Relaxed structures: P63mc MoN(11-20) on P63/mmc Pr(0001)

2 cells of MoN(11-20) on 9 of Pr(0001), with [1-101] along [11-20]; the film is strained by −0.8% and −2.5% in the plane and +2.0% along its normal. The learned potential PET-MAD placed the film on the substrate, for up to three pairs of terminations. DFT then relaxed up to 6 Å on each side of the interface, with the rest of the substrate held and the rest of the film rigid, and the same atoms of each slab alone.

The interface (80 Mo, 80 N and 36 Pr atoms), relaxed in r2SCAN+rVV10:
196
Lattice="11.1815 0 0 -5.5907 9.6834 0 0 0 38.4" pbc="T T F"
Pr 0.005 2.146 7.108
Pr 3.732 2.146 7.108
Pr 7.459 2.146 7.108
Pr -1.859 5.374 7.108
Pr 1.869 5.374 7.108
Pr 5.596 5.374 7.108
Pr -3.722 8.602 7.108
Pr 0.005 8.602 7.108
Pr 3.732 8.602 7.108
Pr -1.854 3.219 9.894
Pr 1.873 3.219 9.894
Pr 5.6 3.219 9.894
Pr -3.718 6.447 9.894
Pr 0.01 6.447 9.894
Pr 3.737 6.447 9.894
Pr -5.581 9.675 9.894
Pr -1.854 9.675 9.894
Pr 1.873 9.675 9.894
Pr 1.796 0.99 12.799
Pr -0.043 4.279 12.826
Pr -1.882 7.48 12.846
Pr 5.594 1.115 12.908
Pr 9.349 1.131 12.873
Pr 3.784 4.349 12.866
Pr 1.888 7.527 12.869
Pr 5.555 7.532 13.033
Pr 7.433 4.309 13.053
Pr 3.77 0.097 15.549
Pr 1.91 3.072 15.482
Pr 0.372 6.378 15.689
Pr 1.896 9.61 16.015
Pr 0.241 0.207 16.335
Pr -1.453 3.429 16.339
Pr -3.275 6.728 16.337
Pr 5.39 2.966 16.433
Pr 3.591 6.043 16.427
N 0.45 2.306 17.957
N 4.598 1.497 18.25
N 1.824 6.3 18.206
Mo 2.521 1.821 18.297
N 4.734 4.686 18.254
Mo 1.215 4.311 18.414
Mo -0.376 6.626 18.426
N -2.344 7.184 18.412
N 6.116 8.65 18.359
N 1.961 9.457 18.351
Mo 8.126 1.808 18.504
N 8.84 3.806 18.456
Mo 6.876 4.34 18.549
Mo 5.501 6.773 18.461
Mo -1.613 9.133 18.486
Mo 3.935 9.048 18.565
Mo 0.542 0.696 19.521
Mo 6.04 0.637 19.565
N 2.599 3.379 19.712
Mo 3.222 5.448 19.654
Mo -2.266 5.502 19.692
N 2.586 0.31 19.779
N 9.606 1.048 19.763
N 6.79 2.623 19.8
Mo -0.855 3.072 19.756
Mo 4.731 3.122 19.764
N -0.184 5.109 19.801
N 4.038 7.394 19.83
Mo 1.927 7.917 19.795
N -0.158 8.266 19.754
N 6.784 5.914 19.893
Mo -3.677 7.931 19.879
Mo 1.227 4.267 21.105
Mo -1.593 9.119 21.121
N 4.736 1.43 21.163
N 0.514 2.205 21.177
N 8.9 3.915 21.19
Mo 6.707 4.237 21.171
N 4.647 4.712 21.187
N 1.924 6.26 21.186
N -2.272 7.071 21.228
N 6.048 8.807 21.196
Mo 3.927 9.084 21.172
N 1.834 9.559 21.161
Mo 2.62 1.862 21.328
Mo 8.208 1.873 21.31
Mo -0.178 6.699 21.34
Mo 5.418 6.728 21.345
Mo -0.97 3.018 22.595
Mo 4.663 3.03 22.572
Mo -3.748 7.881 22.593
Mo 1.867 7.879 22.563
N 2.7 0.162 22.662
Mo 0.606 0.705 22.704
Mo 6.178 0.681 22.692
N 9.638 0.932 22.67
N 6.786 2.762 22.686
N 2.547 3.546 22.672
N -0.094 4.984 22.663
Mo -2.179 5.538 22.71
Mo 3.373 5.517 22.676
N 6.86 5.78 22.69
N 3.975 7.604 22.695
N -0.247 8.396 22.676
Mo 2.61 1.851 23.959
Mo 8.207 1.857 23.95
Mo -0.186 6.693 23.959
Mo 5.412 6.699 23.95
N 4.723 1.47 24.102
N 0.482 2.253 24.11
N 8.917 3.892 24.109
N 4.676 4.675 24.098
N 1.928 6.311 24.102
N -2.314 7.095 24.11
N 6.122 8.734 24.109
N 1.881 9.516 24.098
Mo 1.22 4.278 24.255
Mo 6.804 4.274 24.251
Mo -1.575 9.12 24.255
Mo 4.009 9.116 24.251
N 2.558 0.384 25.568
Mo 0.382 0.607 25.57
Mo 6.012 0.57 25.565
N 9.494 1.152 25.568
N 6.903 2.552 25.566
Mo -0.81 3.148 25.566
Mo 4.829 3.119 25.565
N 2.666 3.336 25.567
N -0.237 5.226 25.568
Mo -2.413 5.449 25.57
Mo 3.217 5.412 25.565
N 6.699 5.993 25.568
N 4.107 7.394 25.566
Mo -3.606 7.99 25.566
Mo 2.034 7.961 25.565
N -0.129 8.177 25.567
Mo 1.209 4.277 26.903
Mo 6.8 4.275 26.909
Mo -1.586 9.118 26.903
Mo 4.005 9.117 26.909
N 4.73 1.477 27.022
N 0.482 2.24 27.022
N 8.922 3.888 27.026
N 4.67 4.669 27.025
N 1.935 6.319 27.022
N -2.314 7.081 27.022
N 6.127 8.73 27.026
N 1.875 9.511 27.025
Mo 2.609 1.857 27.192
Mo 8.198 1.856 27.193
Mo -0.187 6.699 27.192
Mo 5.403 6.697 27.193
N 2.694 0.155 28.507
Mo 0.587 0.677 28.46
Mo 6.162 0.698 28.46
N 9.624 0.929 28.511
N 6.766 2.788 28.51
Mo -0.955 3.015 28.457
Mo 4.623 3.035 28.463
N 2.512 3.559 28.509
N -0.101 4.997 28.507
Mo -2.208 5.519 28.46
Mo 3.367 5.54 28.46
N 6.828 5.77 28.511
N 3.971 7.63 28.51
Mo -3.751 7.857 28.457
Mo 1.828 7.877 28.463
N -0.283 8.401 28.509
N 4.707 1.414 29.908
Mo 2.605 1.854 29.86
Mo 8.196 1.857 29.861
N 0.5 2.296 29.905
N 8.867 3.897 29.905
N 4.729 4.654 29.907
N 1.911 6.255 29.908
Mo -0.19 6.696 29.86
Mo 5.401 6.699 29.861
N -2.296 7.138 29.905
N 6.071 8.739 29.905
N 1.934 9.495 29.907
Mo 1.209 4.277 30.23
Mo 6.801 4.281 30.227
Mo -1.587 9.119 30.23
Mo 4.006 9.123 30.227
Mo 0.513 0.675 31.153
Mo 6.132 0.655 31.153
Mo 4.681 3.046 31.153
Mo -0.916 3.076 31.152
Mo -2.283 5.516 31.153
Mo 3.336 5.497 31.153
Mo -3.712 7.918 31.152
Mo 1.885 7.888 31.153
N 2.495 0.231 31.366
N 9.659 1.142 31.365
N 6.732 2.576 31.365
N 2.713 3.486 31.36
N -0.301 5.072 31.366
N 6.864 5.984 31.365
N 3.936 7.417 31.365
N -0.082 8.327 31.36

The strained slab of P63mc MoN(11-20) alone (80 Mo and 80 N atoms), relaxed in r2SCAN+rVV10:
160
Lattice="11.1815 0 0 -5.5907 9.6834 0 0 0 26.88" pbc="T T F"
N 7.539 0.078 7.024
N 4.571 1.592 7.014
N 0.512 2.459 6.958
N 8.81 4.045 6.959
N 4.743 4.92 7.024
N 1.776 6.434 7.014
N -2.283 7.301 6.957
N 6.015 8.886 6.96
Mo 2.35 1.923 7.115
Mo 8.348 2.149 7.075
Mo 6.688 4.408 7.141
Mo -0.446 6.765 7.115
Mo 5.552 6.991 7.075
Mo 3.893 9.25 7.141
Mo 1.239 4.516 7.156
Mo -1.556 9.358 7.156
Mo 4.758 3.234 8.222
Mo 1.963 8.076 8.222
Mo 6.026 0.745 8.264
N 6.86 2.679 8.344
Mo -0.936 3.176 8.268
N 2.674 3.493 8.34
Mo 3.231 5.587 8.264
N 4.065 7.52 8.344
Mo -3.732 8.018 8.268
N -0.122 8.335 8.34
N 2.607 0.32 8.426
Mo 0.511 0.78 8.403
N 9.597 1.156 8.419
N -0.189 5.162 8.426
Mo -2.285 5.622 8.403
N 6.801 5.998 8.419
Mo 6.709 4.334 9.71
Mo 1.304 4.457 9.736
Mo 3.914 9.176 9.71
Mo -1.491 9.299 9.736
N 4.72 1.643 9.794
N 0.461 2.446 9.821
N -2.303 4.016 9.825
N 4.659 4.776 9.809
N 1.924 6.484 9.794
N -2.335 7.288 9.821
N -5.099 8.858 9.825
N 1.863 9.617 9.808
Mo 2.576 1.986 9.899
Mo 8.197 1.985 9.94
Mo -0.219 6.828 9.9
Mo 5.402 6.827 9.94
Mo 0.614 0.817 11.232
Mo 6.141 0.769 11.244
Mo 3.346 5.611 11.244
Mo -2.181 5.659 11.232
N 2.708 0.244 11.256
N 9.636 1.019 11.253
N 6.761 2.862 11.292
Mo -0.994 3.11 11.287
Mo 4.646 3.134 11.312
N 2.532 3.645 11.292
N -0.088 5.086 11.256
N 6.84 5.861 11.253
N 3.966 7.704 11.292
Mo -3.789 7.952 11.287
Mo 1.85 7.976 11.312
N -0.263 8.487 11.292
Mo 2.601 1.96 12.564
Mo 8.198 1.966 12.556
Mo -0.194 6.801 12.564
Mo 5.403 6.808 12.556
N 4.715 1.578 12.707
N 0.473 2.361 12.716
N -2.273 4.001 12.715
N 4.668 4.783 12.704
N 1.919 6.42 12.707
N -2.322 7.203 12.716
N -5.068 8.843 12.715
N 1.872 9.625 12.704
Mo 1.212 4.387 12.861
Mo 6.796 4.382 12.856
Mo -1.584 9.229 12.861
Mo 4 9.224 12.856
N 2.549 0.493 14.174
Mo 0.374 0.716 14.175
Mo 6.003 0.679 14.17
N 9.485 1.26 14.173
N 6.894 2.66 14.172
Mo 4.821 3.228 14.17
Mo -0.819 3.257 14.171
N 2.657 3.444 14.173
N -0.246 5.334 14.174
Mo 3.208 5.52 14.17
Mo -2.422 5.558 14.175
N 6.69 6.102 14.173
N 4.099 7.502 14.172
Mo -3.614 8.098 14.171
Mo 2.025 8.069 14.17
N -0.138 8.286 14.173
Mo 1.201 4.385 15.509
Mo 6.791 4.384 15.515
Mo -1.595 9.227 15.509
Mo 3.996 9.226 15.515
N 4.722 1.586 15.627
N 0.473 2.348 15.627
N -2.268 3.996 15.631
N 4.662 4.777 15.63
N 1.926 6.428 15.627
N -2.322 7.19 15.627
N -5.063 8.838 15.631
N 1.866 9.619 15.63
Mo 2.6 1.966 15.797
Mo 8.189 1.964 15.798
Mo -0.195 6.808 15.797
Mo 5.394 6.806 15.798
N 2.686 0.263 17.113
Mo 0.579 0.786 17.066
Mo 6.154 0.807 17.065
N 9.615 1.037 17.117
N 6.757 2.897 17.116
Mo -0.964 3.124 17.063
Mo 4.614 3.144 17.068
N 2.504 3.668 17.114
N -0.11 5.105 17.113
Mo -2.217 5.628 17.066
Mo 3.358 5.648 17.065
N 6.82 5.879 17.117
N 3.962 7.739 17.116
Mo -3.759 7.965 17.063
Mo 1.819 7.985 17.068
N -0.292 8.51 17.114
N 4.698 1.522 18.513
Mo 2.596 1.963 18.466
Mo 8.187 1.966 18.467
N 0.491 2.404 18.511
N 8.858 4.005 18.51
N 4.721 4.762 18.512
N 1.903 6.364 18.513
Mo -0.199 6.805 18.466
Mo 5.392 6.807 18.467
N -2.304 7.246 18.511
N 6.063 8.847 18.51
N 1.925 9.604 18.512
Mo 1.2 4.386 18.835
Mo 6.792 4.389 18.832
Mo -1.595 9.227 18.835
Mo 3.997 9.231 18.832
Mo 0.504 0.783 19.759
Mo 6.123 0.764 19.759
Mo -0.925 3.184 19.757
Mo 4.672 3.155 19.759
Mo -2.291 5.625 19.759
Mo 3.328 5.606 19.759
Mo -3.72 8.026 19.757
Mo 1.877 7.996 19.759
N 2.486 0.339 19.971
N 9.65 1.25 19.97
N 6.723 2.684 19.97
N 2.704 3.594 19.966
N -0.309 5.181 19.971
N 6.855 6.092 19.97
N 3.928 7.526 19.97
N -0.091 8.436 19.966

The interface (80 Mo, 80 N and 36 Pr atoms), relaxed in r2SCAN+rVV10:
196
Lattice="11.1815 0 0 -5.5907 9.6834 0 0 0 38.4" pbc="T T F"
Pr 0.005 2.146 6.818
Pr 3.732 2.146 6.818
Pr 7.459 2.146 6.818
Pr -1.859 5.374 6.818
Pr 1.869 5.374 6.818
Pr 5.596 5.374 6.818
Pr -3.722 8.602 6.818
Pr 0.005 8.602 6.818
Pr 3.732 8.602 6.818
Pr -1.854 3.219 9.604
Pr 1.873 3.219 9.604
Pr 5.6 3.219 9.604
Pr -3.718 6.447 9.604
Pr 0.01 6.447 9.604
Pr 3.737 6.447 9.604
Pr -5.581 9.675 9.604
Pr -1.854 9.675 9.604
Pr 1.873 9.675 9.604
Pr 1.832 1.047 12.408
Pr 5.551 1.085 12.401
Pr -0.086 4.227 12.401
Pr -1.883 7.488 12.392
Pr 1.844 7.454 12.519
Pr 3.556 4.34 12.703
Pr 9.374 1.166 13.001
Pr 7.505 4.384 12.999
Pr 5.637 7.608 13.154
Pr 5.311 2.874 15.328
Pr 1.633 9.346 15.317
Pr -0.464 5.849 15.387
Pr -2.213 9.16 15.39
Pr 1.289 2.628 15.681
Pr 3.702 6.488 15.863
Pr 9.069 2.936 16.898
Pr 7.109 6.154 17.066
Pr 5.223 9.372 17.089
N 0.543 4.361 17.362
N 4.954 3.667 17.535
Mo 2.96 4.156 17.55
N 2.274 8.33 17.452
Mo 0.139 8.952 17.648
Mo 4.074 1.6 17.723
Mo 1.234 6.407 17.659
N -1.968 9.258 17.673
Mo 7.636 0.398 18.778
N -4.318 8.173 18.836
Mo 2.183 0.527 18.897
Mo -0.663 5.336 18.867
N 5.592 0.86 18.977
N 2.692 2.579 18.981
Mo 0.538 2.824 19.041
Mo 4.774 5.222 18.974
N 2.705 5.658 19.008
N -0.097 7.372 19.005
Mo 6.201 2.875 19.085
N -1.528 3.404 19.069
N 6.939 4.864 19.062
Mo -2.215 7.683 19.089
N 4.119 9.655 19.121
Mo 3.357 7.684 19.15
Mo 9.806 1.695 20.247
Mo 4.143 1.68 20.329
Mo 1.326 6.51 20.334
Mo 7.022 6.555 20.259
N 0.711 1.226 20.394
N 7.67 1.995 20.373
N 0.602 4.505 20.424
N -2.088 6.07 20.415
N 4.864 6.862 20.376
N 4.833 3.696 20.472
Mo 2.725 4.079 20.543
N 2.017 8.575 20.459
Mo -0.079 8.918 20.535
Mo 5.522 8.905 20.528
N -2.213 9.362 20.451
Mo 8.308 4.07 20.561
Mo 0.683 2.896 21.829
Mo 6.314 2.913 21.81
Mo -2.091 7.751 21.834
Mo 3.514 7.763 21.842
N 9.693 0.177 21.87
Mo 1.965 0.414 21.924
Mo 7.534 0.407 21.921
N 5.448 0.943 21.873
N 2.801 2.386 21.881
N -1.439 3.158 21.873
N 6.882 5.019 21.874
Mo -0.84 5.246 21.927
Mo 4.732 5.249 21.883
N 2.651 5.793 21.873
N 0.005 7.233 21.889
N -4.225 8.011 21.872
Mo 2.736 4.088 23.162
Mo 8.319 4.082 23.162
Mo -0.052 8.933 23.175
Mo 5.534 8.926 23.163
N 0.66 1.275 23.321
N 7.6 2.057 23.31
N 4.852 3.694 23.313
N 0.61 4.477 23.322
N -2.136 6.117 23.321
N 4.804 6.899 23.31
N 2.056 8.536 23.313
N -2.185 9.319 23.322
Mo 4.144 1.661 23.467
Mo 9.728 1.657 23.462
Mo 1.349 6.503 23.467
Mo 6.933 6.498 23.462
Mo 2.114 0.531 24.777
Mo 7.753 0.502 24.776
N 5.59 0.718 24.779
N 2.686 2.609 24.78
Mo 0.511 2.832 24.781
Mo 6.14 2.795 24.777
N -1.559 3.376 24.779
N 7.031 4.776 24.778
Mo 4.958 5.343 24.776
Mo -0.682 5.372 24.777
N 2.794 5.56 24.779
N -0.109 7.45 24.78
Mo 3.345 7.636 24.777
Mo -2.285 7.674 24.781
N -4.355 8.218 24.779
N 4.236 9.618 24.778
Mo 4.142 1.661 26.087
Mo 9.726 1.655 26.095
Mo 1.347 6.503 26.087
Mo 6.931 6.496 26.095
N 0.659 1.273 26.238
N 7.598 2.056 26.247
N 4.853 3.696 26.245
N 0.611 4.478 26.235
N -2.137 6.115 26.238
N 4.803 6.898 26.247
N 2.057 8.538 26.245
N -2.184 9.32 26.235
Mo 2.739 4.077 26.387
Mo 8.337 4.082 26.392
Mo -0.056 8.919 26.387
Mo 5.542 8.924 26.392
N 9.695 0.182 27.699
Mo 1.932 0.39 27.695
Mo 7.556 0.436 27.695
N 5.456 0.944 27.692
N 2.812 2.377 27.691
Mo 0.713 2.889 27.69
Mo 6.333 2.936 27.701
N -1.424 3.141 27.698
N 6.899 5.024 27.699
Mo -0.863 5.232 27.695
Mo 4.76 5.278 27.695
N 2.661 5.786 27.692
N 0.017 7.218 27.691
Mo -2.083 7.731 27.69
Mo 3.538 7.777 27.701
N -4.22 7.982 27.698
Mo 8.328 4.083 29.034
Mo 5.532 8.925 29.034
N 4.84 3.661 29.107
Mo 2.734 4.078 29.08
N 0.626 4.504 29.103
N 2.045 8.503 29.107
Mo -0.061 8.92 29.08
N -2.169 9.346 29.103
N 0.634 1.263 29.199
Mo 4.136 1.661 29.189
N 7.634 2.062 29.202
N -2.161 6.104 29.199
Mo 1.34 6.502 29.189
N 4.838 6.904 29.202
Mo 9.723 1.662 29.428
Mo 6.928 6.504 29.428
Mo 2.134 0.419 30.509
Mo 7.648 0.362 30.47
Mo 6.134 2.905 30.513
Mo 0.615 2.961 30.474
N -1.441 3.354 30.478
N 6.91 4.812 30.48
Mo 4.853 5.204 30.47
Mo -0.661 5.26 30.509
Mo 3.339 7.746 30.513
Mo -2.181 7.803 30.474
N -4.236 8.195 30.478
N 4.115 9.654 30.48
N 5.575 0.851 30.573
N 2.689 2.468 30.571
N 2.779 5.693 30.573
N -0.106 7.309 30.571
Mo 4.134 1.668 31.774
Mo 2.727 4.082 31.806
Mo 1.339 6.51 31.774
Mo -0.068 8.924 31.806
N 4.754 3.644 31.93
N 0.714 4.523 31.934
N 1.959 8.486 31.93
N -2.082 9.364 31.934

The strained slab of P63mc MoN(11-20) alone (80 Mo and 80 N atoms), relaxed in r2SCAN+rVV10:
160
Lattice="11.1815 0 0 -5.5907 9.6834 0 0 0 28" pbc="T T F"
N 0.794 4.081 6.836
N -2.003 8.923 6.836
Mo 4.261 1.316 6.95
N 4.857 3.216 6.886
Mo 2.638 3.541 6.932
N 2.061 8.057 6.888
Mo -0.16 8.382 6.931
Mo 1.462 6.159 6.95
N 5.812 0.383 8.026
N 3.017 5.226 8.023
N 2.822 1.945 8.192
Mo 6.242 2.445 8.212
N 0.028 6.788 8.198
Mo 3.447 7.288 8.214
Mo 0.755 2.469 8.311
N -1.288 2.821 8.334
N 7.084 4.353 8.304
Mo -0.559 4.785 8.28
Mo 5.024 4.81 8.337
Mo -2.04 7.31 8.31
N -4.083 7.661 8.335
N 4.29 9.195 8.304
Mo -3.355 9.626 8.283
Mo 2.228 9.653 8.337
Mo 9.807 1.157 9.448
Mo 7.012 5.998 9.449
Mo 4.318 1.207 9.521
Mo 1.524 6.049 9.521
N 0.757 0.809 9.609
N 7.731 1.619 9.617
Mo 2.879 3.629 9.641
N -2.039 5.65 9.608
N 4.935 6.46 9.616
Mo 0.084 8.471 9.642
N 5.005 3.191 9.686
N 0.777 4.051 9.686
N 2.209 8.033 9.687
N -2.018 8.892 9.687
Mo 8.473 3.612 9.754
Mo 5.678 8.454 9.753
N 5.623 0.471 11.072
N 2.975 1.912 11.061
Mo 6.464 2.446 11.108
Mo 0.878 2.45 11.106
N -1.259 2.693 11.099
N 7.049 4.542 11.104
Mo -0.706 4.783 11.062
Mo 4.938 4.796 11.073
N 2.828 5.311 11.071
N 0.18 6.753 11.062
Mo -1.917 7.292 11.105
Mo 3.668 7.287 11.107
N -4.054 7.534 11.099
N 4.253 9.383 11.103
Mo -3.501 9.625 11.062
Mo 2.142 9.638 11.074
Mo 2.881 3.612 12.378
Mo 8.49 3.623 12.377
Mo 0.085 8.454 12.378
Mo 5.694 8.464 12.377
N 0.812 0.815 12.541
N 7.752 1.597 12.53
N 5.004 3.234 12.534
N 0.762 4.017 12.543
N -1.984 5.657 12.541
N 4.957 6.439 12.53
N 2.209 8.075 12.534
N -2.033 8.859 12.543
Mo 4.296 1.201 12.687
Mo 9.88 1.196 12.683
Mo 1.501 6.043 12.687
Mo 7.085 6.038 12.683
Mo 7.906 0.042 13.997
Mo 2.266 0.071 13.998
N 5.742 0.258 14
N 2.839 2.148 14
Mo 6.293 2.334 13.997
Mo 0.663 2.372 14.002
N -1.407 2.916 14
N 7.183 4.316 13.998
Mo -0.529 4.912 13.998
Mo 5.11 4.883 13.997
N 2.947 5.1 14
N 0.043 6.99 14
Mo -2.132 7.213 14.002
Mo 3.497 7.176 13.997
N -4.202 7.758 14
N 4.388 9.158 13.998
Mo 4.295 1.201 15.307
Mo 9.879 1.195 15.316
Mo 1.499 6.043 15.307
Mo 7.083 6.036 15.316
N 0.811 0.813 15.459
N 7.751 1.596 15.467
N 5.005 3.236 15.466
N 0.764 4.018 15.455
N -1.984 5.655 15.459
N 4.955 6.438 15.467
N 2.21 8.078 15.466
N -2.031 8.86 15.455
Mo 2.892 3.617 15.608
Mo 8.489 3.622 15.612
Mo 0.097 8.459 15.608
Mo 5.694 8.463 15.612
N 5.609 0.484 16.913
N 2.964 1.917 16.911
Mo 0.865 2.429 16.91
Mo 6.486 2.476 16.921
N -1.272 2.68 16.919
N 7.052 4.564 16.92
Mo -0.711 4.771 16.916
Mo 4.913 4.817 16.915
N 2.813 5.326 16.913
N 0.169 6.758 16.911
Mo -1.93 7.27 16.91
Mo 3.69 7.317 16.921
N -4.067 7.522 16.919
N 4.256 9.405 16.92
Mo -3.506 9.613 16.916
Mo 2.117 9.659 16.915
N 4.992 3.201 18.328
Mo 2.886 3.618 18.301
Mo 8.48 3.623 18.255
N 0.779 4.044 18.323
N 2.197 8.042 18.328
Mo 0.091 8.46 18.301
Mo 5.685 8.465 18.255
N -2.017 8.886 18.323
N 0.786 0.802 18.42
Mo 4.288 1.2 18.41
N 7.786 1.602 18.422
N -2.009 5.644 18.42
Mo 1.493 6.042 18.41
N 4.991 6.444 18.422
Mo 9.876 1.202 18.648
Mo 7.08 6.043 18.648
Mo 6.287 2.444 19.733
Mo 0.767 2.501 19.695
N -1.288 2.893 19.699
N 7.063 4.352 19.7
Mo 5.005 4.744 19.691
Mo -0.509 4.8 19.73
Mo -2.028 7.343 19.695
Mo 3.491 7.286 19.733
N -4.084 7.735 19.699
N 4.267 9.194 19.7
Mo -3.304 9.642 19.73
Mo 2.21 9.585 19.691
N 5.727 0.391 19.794
N 2.842 2.007 19.791
N 2.932 5.232 19.794
N 0.046 6.849 19.791
Mo 4.287 1.208 20.994
Mo 2.879 3.622 21.027
Mo 1.491 6.049 20.994
Mo 0.084 8.464 21.027
N 4.906 3.184 21.151
N 0.866 4.062 21.154
N 2.111 8.026 21.151
N -1.929 8.904 21.154

The interface (80 Mo, 80 N and 36 Pr atoms), relaxed in r2SCAN+rVV10:
196
Lattice="11.1815 0 0 -5.5907 9.6834 0 0 0 38.4" pbc="T T F"
Pr 0.005 2.146 7.107
Pr 3.732 2.146 7.107
Pr 7.459 2.146 7.107
Pr -1.859 5.374 7.107
Pr 1.869 5.374 7.107
Pr 5.596 5.374 7.107
Pr -3.722 8.602 7.107
Pr 0.005 8.602 7.107
Pr 3.732 8.602 7.107
Pr -1.854 3.219 9.893
Pr 1.873 3.219 9.893
Pr 5.6 3.219 9.893
Pr -3.718 6.447 9.893
Pr 0.01 6.447 9.893
Pr 3.737 6.447 9.893
Pr -5.581 9.675 9.893
Pr -1.854 9.675 9.893
Pr 1.873 9.675 9.893
Pr 5.562 1.007 12.845
Pr 9.35 1.072 12.841
Pr 3.642 4.255 12.784
Pr 7.485 4.325 12.846
Pr 0.004 4.395 12.857
Pr 1.793 7.543 12.858
Pr 5.668 7.559 12.86
Pr 1.833 1.138 13.03
Pr -1.93 7.561 13.234
Pr 5.588 3.393 15.431
Pr 3.761 6.437 15.486
Pr 7.864 0.107 15.686
Pr -1.778 3.224 16.006
Pr 4.185 0.467 16.4
Pr 2.074 3.611 16.362
Pr 0.418 6.858 16.35
Pr 5.571 9.279 16.392
Pr 7.284 6.129 16.462
N 2.325 5.709 18.047
N 9.323 0.071 18.134
N 2.413 2.313 18.346
N -1.738 3.122 18.339
Mo 3.179 7.763 18.346
N -4.502 8.026 18.275
Mo 5.888 2.867 18.399
N 6.454 4.926 18.36
Mo 4.382 5.195 18.37
Mo -2.387 7.741 18.419
Mo 7.15 0.34 18.488
Mo 1.767 0.439 18.546
N 5.175 0.904 18.451
Mo -1.229 5.178 18.499
N -0.423 7.126 18.483
Mo 0.228 2.751 18.572
Mo 7.936 4.032 19.51
Mo 2.427 4.058 19.514
Mo 5.151 8.833 19.534
Mo -0.395 8.863 19.62
N 0.301 4.409 19.738
N 4.432 6.819 19.731
N 0.304 1.114 19.847
Mo 9.367 1.581 19.809
N 7.285 2.022 19.753
N 4.488 3.623 19.776
N -2.527 6.057 19.806
Mo 1.002 6.434 19.839
N 1.728 8.425 19.765
Mo 3.782 1.604 19.887
Mo 6.577 6.464 19.863
N -2.498 9.222 19.884
Mo 7.335 0.419 21.238
N 5.222 0.684 21.212
N 2.334 2.528 21.196
Mo 5.82 2.779 21.244
N -1.896 3.284 21.165
N 6.671 4.741 21.181
Mo -1.035 5.274 21.223
Mo 4.569 5.281 21.202
N 2.435 5.503 21.182
N -0.42 7.344 21.205
Mo 3.021 7.598 21.247
N -4.694 8.137 21.199
N 3.849 9.563 21.169
Mo 1.761 0.436 21.283
Mo 0.201 2.765 21.255
Mo -2.597 7.602 21.265
Mo 3.789 1.6 22.506
Mo 9.369 1.581 22.471
Mo 0.999 6.423 22.492
Mo 6.584 6.43 22.501
N 0.301 1.212 22.696
N 7.257 1.966 22.682
N 4.504 3.64 22.671
N 0.26 4.395 22.673
N -2.471 6.028 22.688
N 4.469 6.81 22.679
N 1.717 8.46 22.675
N -2.509 9.249 22.707
Mo 2.381 4.003 22.791
Mo 7.979 4.003 22.79
Mo 5.184 8.848 22.787
Mo -0.394 8.852 22.796
N 9.329 0.111 24.117
Mo 1.602 0.297 24.114
Mo 7.154 0.335 24.119
N 5.084 0.879 24.117
N 2.493 2.279 24.115
Mo 0.419 2.846 24.114
Mo 5.961 2.875 24.115
N -1.744 3.063 24.117
N 6.534 4.953 24.117
Mo -1.193 5.139 24.114
Mo 4.358 5.176 24.119
N 2.289 5.72 24.117
N -0.303 7.121 24.115
Mo -2.376 7.688 24.114
Mo 3.166 7.717 24.115
N -4.539 7.905 24.117
Mo 2.393 3.999 25.433
Mo 7.99 4.005 25.424
Mo -0.403 8.841 25.433
Mo 5.195 8.847 25.424
N 0.314 1.199 25.583
N 7.255 1.981 25.572
N 4.506 3.618 25.576
N 0.265 4.401 25.584
N -2.481 6.04 25.583
N 4.459 6.822 25.572
N 1.711 8.459 25.576
N -2.531 9.242 25.584
Mo 3.799 1.585 25.729
Mo 9.383 1.58 25.725
Mo 1.003 6.426 25.729
Mo 6.587 6.422 25.725
N 5.223 0.664 27.025
N 2.355 2.503 27.023
N -1.883 3.284 27.021
N 6.664 4.723 27.019
N 2.427 5.506 27.025
N -0.44 7.344 27.023
N -4.678 8.126 27.021
N 3.868 9.565 27.019
Mo 1.764 0.43 27.071
Mo 7.371 0.413 27.06
Mo 5.81 2.74 27.06
Mo 0.208 2.758 27.066
Mo -1.031 5.271 27.071
Mo 4.575 5.255 27.06
Mo -2.587 7.599 27.066
Mo 3.014 7.581 27.06
Mo 3.786 1.585 28.378
Mo 9.377 1.582 28.377
Mo 0.991 6.427 28.378
Mo 6.581 6.424 28.377
N 0.322 1.191 28.516
N 7.247 1.982 28.512
N 4.507 3.63 28.513
Mo 2.389 4.003 28.514
Mo 7.982 4.004 28.51
N 0.27 4.384 28.516
N -2.474 6.033 28.516
N 4.451 6.824 28.512
N 1.712 8.471 28.513
Mo -0.406 8.845 28.514
Mo 5.187 8.846 28.51
N -2.525 9.226 28.516
N 5.171 0.801 29.899
N 2.403 2.363 29.901
N -1.788 3.17 29.898
N 6.567 4.836 29.897
N 2.376 5.643 29.899
N -0.392 7.205 29.901
N -4.583 8.012 29.898
N 3.771 9.678 29.897
Mo 1.678 0.372 30.031
Mo 7.275 0.367 30.039
Mo 0.305 2.806 30.038
Mo 5.897 2.8 30.033
Mo -1.118 5.214 30.031
Mo 4.479 5.208 30.039
Mo -2.49 7.648 30.038
Mo 3.101 7.641 30.033
Mo 2.376 4.011 31.133
Mo 7.983 4.015 31.128
Mo -0.42 8.853 31.133
Mo 5.188 8.857 31.128
Mo 3.794 1.598 31.177
Mo 9.367 1.588 31.178
Mo 0.998 6.44 31.177
Mo 6.572 6.43 31.178
N 0.197 1.131 31.372
N 7.374 2.045 31.369
N 4.393 3.548 31.37
N 0.381 4.471 31.369
N -2.598 5.973 31.372
N 4.579 6.886 31.369
N 1.597 8.389 31.37
N -2.415 9.313 31.369
